Relaxed structures from a DFT study of a free-standing 0.65 nm thick (100) film of TiSi (Pnma); 8 atomic layers, both faces Ti-terminated and cut 0.86 Å above the next Si layer

They can include metastable forms, forms that only their symmetry keeps from distorting, and reference structures, such as a clean host or a free molecule. Many lattices were held, and may come from another functional.

A film (4 Si and 4 Ti atoms), relaxed in PBEsol:
8
Lattice="3.633 0 0 0 4.9922 0 0 0 20.5" pbc="T T F"
Ti 2.725 4.404 7.869
Si 2.725 1.846 8.154
Si 0.908 3.141 8.954
Ti 0.908 0.594 9.764
Ti 2.725 3.091 10.736
Si 2.725 0.644 11.546
Si 0.908 4.342 12.346
Ti 0.908 1.908 12.631

A film (4 Si and 4 Ti atoms), relaxed in r2SCAN:
8
Lattice="3.633 0 0 0 4.9922 0 0 0 20.5" pbc="T T F"
Ti 2.725 4.409 7.842
Si 2.725 1.851 8.128
Si 0.908 3.132 8.934
Ti 0.908 0.593 9.76
Ti 2.725 3.089 10.74
Si 2.725 0.636 11.566
Si 0.908 4.347 12.372
Ti 0.908 1.912 12.658
